Relaxed surfaces of BaLaSiN3 (Cmce)

Miller indices refer to the conventional cell with roughly a = 5.5 Å, b = 11.2 Å, c = 12.2 Å. A slab's termination, or an adsorbate's site, needn't be the most stable one. Unless it was free, the lattice is the bulk crystal's, which may come from another functional.

A (010) slab (8 Ba, 8 La, 24 N and 8 Si atoms), relaxed in r2SCAN:
48
Lattice="5.5766 0 0 0 12.1494 0 0 0 26.0959" pbc="T T F"
Ba 0 1.624 7.903
Ba 2.788 4.45 7.903
N 2.788 1.514 8.356
N 0 4.561 8.356
La 0 6.929 9.169
La 2.788 11.295 9.169
N 2.788 6.682 9.408
N 0 11.542 9.408
Si 2.788 2.04 10.016
Si 0 4.035 10.016
N 1.394 9.112 10.163
N 4.182 9.112 10.163
N 1.394 3.037 10.434
N 4.182 3.037 10.434
Si 2.788 8.093 10.442
Si 0 10.131 10.442
N 2.788 0.594 11.028
N 0 5.481 11.028
La 0 0.899 11.393
La 2.788 5.176 11.393
N 2.788 7.538 12.152
N 0 10.686 12.152
Ba 0 7.885 12.584
Ba 2.788 10.339 12.584
Ba 2.788 1.81 13.512
Ba 0 4.264 13.512
N 0 1.463 13.944
N 2.788 4.612 13.944
La 2.788 6.974 14.703
La 0 11.25 14.703
N 0 6.669 15.068
N 2.788 11.556 15.068
Si 0 2.019 15.654
Si 2.788 4.056 15.654
N 1.394 9.112 15.661
N 4.182 9.112 15.661
N 1.394 3.037 15.933
N 4.182 3.037 15.933
Si 0 8.114 16.08
Si 2.788 10.11 16.08
N 0 0.608 16.688
N 2.788 5.467 16.688
La 2.788 0.854 16.927
La 0 5.22 16.927
N 0 7.589 17.74
N 2.788 10.635 17.74
Ba 2.788 7.699 18.193
Ba 0 10.525 18.193
